Relaxed structures from a DFT study of a free-standing (001) film of 6 cation layers cut from polar orthorhombic (Pca21) HfO2; polar axis c, 1×2 cell, with 2 × (OH⁻ added on the positive face and H⁺ added on the negative face), doped with 2 Nd for Hf and 1 O vacancy per 52 Å² cell

They can include metastable forms, forms that only their symmetry keeps from distorting, and reference structures, such as a clean host or a free molecule. Many lattices were held, and may come from another functional. Learned potentials proposed many of the starting structures, and made any amorphous part.

A film (4 H, 22 Hf, 2 Nd and 49 O atoms), relaxed in r2SCAN+rVV10:
77
Lattice="5.0147 0 0 0 10.4495 0 0 0 30.5" pbc="T T F"
H 1.291 1.983 6.989
O 1.917 1.347 7.367
O 2.476 4.195 7.419
H 3.238 4.814 7.371
O 4.435 6.03 8.034
O 0.383 8.645 8.138
O 0.068 3.262 8.259
O 4.143 0.651 8.631
Hf 3.302 2.497 8.661
Hf 0.966 4.951 8.711
Hf 0.955 0.012 8.75
Hf 3.817 7.732 8.853
O 2.144 6.55 9.699
O 2.552 9.206 9.72
O 1.956 1.384 9.966
O 2.466 3.916 9.956
O 0.192 4.677 10.635
O 4.478 7.245 10.633
O 0.254 9.866 10.699
O 4.292 2.142 10.764
Hf 3.473 0.304 11.081
Hf 1.285 8.103 11.106
Hf 3.403 5.409 11.168
Hf 1.092 2.843 11.253
O 2.119 6.645 12.349
O 2.604 9.247 12.322
O 2.088 1.403 12.438
O 2.516 4.035 12.458
O 4.425 5.911 13.031
O 0.272 8.517 13.01
O 4.402 0.699 13.117
O 0.212 3.311 13.132
Hf 3.549 7.705 13.634
Hf 1.143 10.307 13.624
Hf 3.469 2.483 13.696
Hf 1.146 5.11 13.714
O 2.089 1.289 14.931
O 2.144 6.527 14.926
O 2.539 9.125 14.869
O 2.556 3.894 14.958
O 0.203 4.572 15.5
O 4.512 7.243 15.472
O 0.216 9.832 15.51
O 4.444 1.971 15.713
Hf 3.446 0.168 16.056
Hf 1.182 2.876 16.247
Hf 3.52 5.468 16.173
Hf 1.212 8.075 16.216
O 2.707 9.291 17.422
O 2.252 1.386 17.488
O 2.554 4.106 17.469
O 2.246 6.717 17.511
O 4.672 5.958 17.816
O 0.315 8.735 17.998
O 0.271 3.388 18.069
Hf 3.53 2.583 18.65
Hf 3.735 7.658 18.693
Hf 1.231 5.207 18.88
Hf 1.452 10.264 18.888
O 4.69 0.887 18.976
O 2.916 3.899 20.003
O 2.904 9.083 19.964
O 2.382 1.321 20.104
O 2.559 6.43 20.076
O 0.054 6.871 20.092
O 0.483 4.36 20.628
O 0.588 9.682 20.741
Hf 3.952 0.278 20.988
Hf 3.882 5.365 21.195
Nd 1.524 7.873 21.589
Nd 1.698 2.853 21.788
O 4.519 1.847 21.997
O 2.753 4.688 22.64
O 4.508 6.879 22.629
O 2.916 9.78 22.579
H 4.264 6.581 23.511
H 3.177 10.022 23.47

A film (4 H, 22 Hf, 2 Nd and 49 O atoms), relaxed in r2SCAN+rVV10:
77
Lattice="5.0147 0 0 0 10.4495 0 0 0 30.6" pbc="T T F"
H 1.594 1.88 6.983
O 2.209 1.25 7.388
O 2.747 4.112 7.44
H 3.508 4.731 7.389
O 4.708 5.943 8.058
O 0.629 8.579 8.116
O 0.339 3.176 8.274
O 4.421 0.578 8.721
Hf 3.573 2.423 8.688
Hf 1.236 4.864 8.736
Hf 1.236 10.368 8.771
Hf 4.095 7.647 8.873
O 2.417 6.466 9.724
O 2.819 9.115 9.724
O 2.22 1.31 9.986
O 2.738 3.834 9.978
O 0.469 4.589 10.659
O 4.757 7.159 10.653
O 0.536 9.754 10.706
O 4.559 2.094 10.814
Hf 3.769 0.227 11.081
Hf 1.568 8.01 11.132
Hf 3.683 5.324 11.191
Hf 1.38 2.76 11.29
O 2.893 9.158 12.337
O 2.377 1.307 12.446
O 2.397 6.553 12.384
O 2.789 3.966 12.481
O 4.731 0.618 13.038
O 4.709 5.814 13.045
O 0.564 8.413 13.05
O 0.535 3.241 13.219
Hf 1.444 10.208 13.637
Hf 3.787 2.368 13.673
Hf 3.819 7.62 13.669
Hf 1.425 5.054 13.758
O 2.422 1.187 14.924
O 2.423 6.429 14.947
O 2.843 9.037 14.931
O 2.855 3.82 14.966
O 4.735 1.908 15.55
O 4.783 7.055 15.455
O 0.465 9.767 15.477
O 0.505 4.505 15.748
Hf 1.51 2.689 16.09
Hf 3.765 0.136 16.233
Hf 1.43 7.996 16.161
Hf 3.76 5.4 16.273
O 2.259 1.356 17.444
O 2.696 3.913 17.523
O 2.381 6.629 17.477
O 2.709 9.234 17.53
O 0.264 8.486 17.779
O 4.658 0.817 18.009
O 4.667 5.929 18.105
Hf 1.416 5.131 18.691
Hf 1.237 10.182 18.695
Hf 3.51 2.323 18.902
Hf 3.708 7.753 18.889
O 0.262 3.425 19.016
O 2.048 1.164 19.963
O 4.84 9.357 20.003
O 2.584 3.828 20.125
O 2.006 6.418 20.077
O 2.36 8.966 20.125
O 4.43 6.911 20.671
O 4.377 1.73 20.756
Hf 1.017 2.756 20.996
Hf 0.944 8.031 21.24
Nd 3.318 5.292 21.732
Nd 3.499 10.362 21.678
O 0.423 4.344 22.002
O 2.079 1.863 22.599
O 0.32 9.297 22.607
O 2.214 7.178 22.753
H 1.751 2.01 23.489
H 1.992 7.533 23.617

A film (4 H, 22 Hf, 2 Nd and 49 O atoms), relaxed in r2SCAN+rVV10:
77
Lattice="5.0147 0 0 0 10.4495 0 0 0 30.6" pbc="T T F"
H 1.524 1.94 7.005
O 2.132 1.312 7.422
H 3.424 4.801 7.44
O 2.663 4.18 7.492
O 4.623 6.008 8.078
O 0.529 8.647 8.215
O 0.264 3.24 8.337
Hf 3.489 2.5 8.738
Hf 1.156 0.001 8.819
O 4.332 0.641 8.775
Hf 1.148 4.94 8.783
Hf 3.978 7.697 8.909
O 2.727 9.189 9.744
O 2.311 6.537 9.767
O 2.139 1.395 10.012
O 2.663 3.918 10.033
O 0.373 4.68 10.704
O 4.637 7.238 10.696
O 0.487 9.876 10.804
O 4.492 2.14 10.851
Hf 3.689 0.295 11.092
Hf 1.444 8.067 11.169
Hf 1.288 2.856 11.325
Hf 3.588 5.397 11.284
O 2.794 9.223 12.313
O 2.331 1.392 12.441
O 2.263 6.631 12.42
O 2.695 4.028 12.552
O 4.592 5.917 13.142
O 0.397 8.528 13.129
O 0.387 3.303 13.192
O 4.593 0.626 13.255
Hf 1.438 10.33 13.534
Hf 3.643 7.703 13.741
Hf 3.679 2.44 13.817
Hf 1.309 5.077 13.808
O 2.144 1.301 14.95
O 2.471 9.116 14.859
O 2.323 6.391 14.981
O 2.728 3.86 15.08
O 4.664 2.039 15.608
O 0.419 4.653 15.72
O 4.371 7.406 15.652
Nd 3.672 0.054 16.316
Hf 1.395 2.747 16.302
Hf 3.652 5.437 16.3
Nd 1.308 7.928 16.56
O 0.745 10.14 17.15
O 2.781 4.005 17.627
O 2.564 1.461 17.779
O 2.439 6.435 17.766
O 0.358 3.217 18.074
O 4.82 6.159 18.109
O 2.981 9.062 18.07
Hf 1.3 4.96 18.765
Hf 1.527 10.334 19.01
Hf 3.718 2.618 19.093
Hf 3.649 7.529 19.216
O 0.438 8.559 19.437
O 4.905 0.95 19.81
O 2.357 3.79 20.132
O 2.151 6.301 20.202
O 2.47 1.326 20.318
O 4.841 3.94 20.593
O 2.683 9.074 20.634
O 4.524 6.705 21.042
Hf 1.096 7.904 21.365
Hf 3.269 5.084 21.467
Hf 3.833 0.265 21.601
Hf 1.306 2.535 21.632
O 0.158 9.365 22.269
O 4.666 1.839 22.401
O 2.253 3.898 22.687
O 2.228 6.705 22.702
O 2.191 0.816 22.772
H 1.468 0.181 22.927
H 1.979 6.452 23.595

A film (4 H, 22 Hf, 2 Nd and 49 O atoms), relaxed in r2SCAN+rVV10:
77
Lattice="5.0147 0 0 0 10.4495 0 0 0 31.2" pbc="T T F"
H 1.796 1.518 6.996
O 2.115 1.243 7.861
H 3.214 4.979 7.994
O 2.456 4.37 8.12
O 0.038 8.976 8.168
O 4.769 6.167 8.486
O 0.012 3.423 8.793
Hf 3.278 2.614 9.099
Hf 1.05 10.311 9.138
Hf 0.962 5.01 9.529
Hf 4.099 7.757 9.477
O 4.462 0.985 9.595
O 2.55 9.109 9.961
O 2.501 6.459 10.359
O 2.136 1.322 10.484
O 2.653 3.784 10.657
O 0.099 9.178 10.744
O 4.966 6.648 11.03
Hf 3.665 0.184 11.399
O 0.217 4.124 11.355
Hf 1.486 7.914 11.713
Hf 3.605 5.26 11.904
Hf 1.406 2.628 12.032
O 0.228 0.999 12.287
O 2.891 9.174 12.577
O 2.811 1.412 13.005
O 2.231 6.4 12.985
O 2.678 3.883 13.222
O 0.588 8.412 13.435
O 4.647 5.66 13.732
O 0.483 3.002 14.068
Nd 1.337 10.445 14.176
Nd 3.68 7.747 14.358
Hf 1.352 4.992 14.485
Hf 3.644 2.407 14.604
O 4.297 0.413 15.047
O 2.158 1.451 15.836
O 2.784 3.904 15.76
O 2.221 6.41 15.777
O 2.441 9.116 15.869
O 0.347 4.502 16.404
O 4.655 7.233 16.533
Hf 3.624 0.093 16.965
Hf 3.649 5.451 17.016
Hf 1.334 2.823 17.102
Hf 1.401 7.969 17.154
O 4.495 1.964 17.251
O 0.401 9.756 17.626
O 2.336 1.228 18.306
O 2.699 3.997 18.265
O 2.295 6.562 18.356
O 2.86 9.079 18.449
O 4.657 5.939 18.968
O 0.499 3.24 19.135
Hf 3.693 2.428 19.376
Hf 1.332 5.034 19.628
Hf 1.446 10.266 19.562
Hf 3.677 7.613 19.758
O 0.535 8.433 19.906
O 4.674 0.69 20.036
O 2.329 1.367 20.828
O 2.878 3.849 20.751
O 2.321 6.405 20.855
O 2.718 9.179 21.059
O 0.44 4.504 21.551
O 4.543 7.012 21.699
Hf 3.912 0.374 21.999
Hf 1.217 7.979 21.965
Hf 3.596 5.23 22.104
Hf 1.623 2.806 22.194
O 4.858 2.021 22.448
O 0.268 9.558 22.64
O 2.306 6.852 23.349
O 2.507 1.153 23.39
O 2.675 4.038 23.378
H 2.944 1.546 24.153
H 2.028 6.513 24.204

A film (4 H, 22 Hf, 2 Nd and 49 O atoms), relaxed in r2SCAN+rVV10:
77
Lattice="5.0147 0 0 0 10.4495 0 0 0 30.8" pbc="T T F"
H 3.966 5.523 7.017
O 2.085 1.606 7.842
H 1.346 2.274 7.756
O 3.92 6.039 7.827
O 0.133 3.348 8.174
O 1.319 8.657 8.212
O 4.377 0.342 8.576
Nd 3.894 8.196 8.786
Nd 1.106 5.338 8.949
Hf 3.749 2.288 9.02
Hf 1.275 10.431 9.078
O 2.757 3.875 10.053
O 2.52 6.653 10.227
O 2.68 9.287 10.346
O 2.326 1.293 10.37
O 4.967 6.96 10.505
O 4.756 1.88 10.825
O 0.277 9.632 10.792
O 0.372 4.479 10.939
Hf 3.692 5.456 11.424
Hf 1.446 8.012 11.444
Hf 1.439 2.834 11.492
Hf 3.697 0.206 11.557
O 2.788 4.01 12.705
O 2.364 6.605 12.75
O 2.351 1.397 12.821
O 2.787 9.209 12.82
O 4.717 5.954 13.272
O 0.427 8.525 13.331
O 4.71 0.694 13.391
O 0.451 3.298 13.409
Hf 3.734 2.458 14.033
Hf 1.389 5.072 13.986
Hf 3.74 7.672 14.018
Hf 1.4 10.275 14.041
O 2.354 1.242 15.31
O 2.768 3.87 15.269
O 2.367 6.453 15.274
O 2.794 9.074 15.349
O 4.727 7.132 15.826
O 4.686 1.944 15.882
O 0.425 4.571 15.901
O 0.436 9.779 15.873
Hf 3.729 0.178 16.542
Hf 1.394 2.799 16.519
Hf 3.708 5.425 16.55
Hf 1.394 7.991 16.526
O 2.357 1.397 17.802
O 2.756 4 17.797
O 2.355 6.632 17.818
O 2.797 9.242 17.956
O 0.392 8.478 18.249
O 4.735 0.752 18.323
O 0.398 3.315 18.402
O 4.648 5.972 18.458
Hf 3.715 2.42 19.028
Hf 1.346 5.094 19.017
Hf 1.347 10.257 19.032
Hf 3.744 7.736 19.208
O 2.332 1.233 20.314
O 2.688 3.822 20.255
O 2.27 6.399 20.315
O 4.952 9.488 20.36
O 2.461 9.101 20.685
O 4.736 1.764 21.048
O 0.238 4.411 21.015
O 4.585 7.026 21.068
Hf 1.487 2.795 21.546
Hf 3.756 0.102 21.608
Hf 3.446 5.289 21.554
Hf 0.951 8.212 21.77
O 2.289 1.15 22.833
O 2.516 4.02 22.78
O 2.242 6.917 22.858
O 4.873 9.434 22.883
H 2.354 1.284 23.783
H 2.13 6.659 23.777

A film (4 H, 22 Hf, 2 Nd and 49 O atoms), relaxed in r2SCAN+rVV10:
77
Lattice="5.0147 0 0 0 10.4495 0 0 0 30.8" pbc="T T F"
H 1.164 3.003 7.014
O 1.211 3.512 7.829
O 3.039 9.535 7.843
H 3.779 10.203 7.759
O 4.99 0.823 8.178
O 3.81 6.134 8.21
O 0.748 8.27 8.574
Nd 1.232 5.672 8.782
Nd 4.019 2.814 8.949
Hf 1.376 10.215 9.023
Hf 3.85 7.909 9.075
O 2.368 1.355 10.051
O 2.607 4.13 10.225
O 2.445 6.766 10.338
O 2.802 9.22 10.373
O 0.162 4.439 10.506
O 4.848 7.115 10.79
O 0.374 9.808 10.829
O 4.75 1.963 10.945
Hf 1.434 2.936 11.426
Hf 3.68 5.492 11.438
Hf 3.69 0.311 11.492
Hf 1.433 8.131 11.558
O 2.336 1.484 12.698
O 2.76 4.088 12.748
O 2.345 6.683 12.808
O 2.783 9.321 12.834
O 0.418 3.433 13.297
O 4.712 6.001 13.314
O 4.681 0.77 13.392
O 0.431 8.616 13.398
Hf 3.733 2.549 13.975
Hf 1.394 5.157 14.026
Hf 3.737 7.742 14.035
Hf 1.389 10.385 14.035
O 2.363 1.346 15.258
O 2.777 3.942 15.279
O 2.379 6.542 15.309
O 2.809 9.167 15.349
O 4.708 2.039 15.832
O 4.739 7.219 15.84
O 0.433 4.649 15.909
O 0.462 9.883 15.89
Hf 3.742 0.28 16.514
Hf 1.403 2.882 16.52
Hf 1.41 8.087 16.531
Hf 3.721 5.51 16.565
O 2.378 1.485 17.778
O 2.765 4.089 17.804
O 2.367 6.725 17.832
O 2.816 9.337 17.948
O 4.754 0.852 18.299
O 0.41 8.564 18.257
O 0.41 3.405 18.403
O 4.658 6.06 18.463
Hf 3.727 2.51 19.024
Hf 1.358 5.186 19.026
Hf 1.359 10.348 19.017
Hf 3.752 7.829 19.206
O 2.341 1.327 20.299
O 2.704 3.916 20.258
O 2.278 6.492 20.325
O 4.968 9.591 20.354
O 2.476 9.194 20.676
O 4.744 1.861 21.039
O 0.252 4.506 21.016
O 4.595 7.123 21.067
Hf 1.499 2.888 21.542
Hf 3.768 0.195 21.601
Hf 3.458 5.383 21.558
Hf 0.964 8.307 21.762
O 2.297 1.242 22.824
O 2.525 4.112 22.78
O 2.253 7.018 22.859
O 4.885 9.53 22.875
H 2.363 1.376 23.773
H 2.153 6.783 23.786
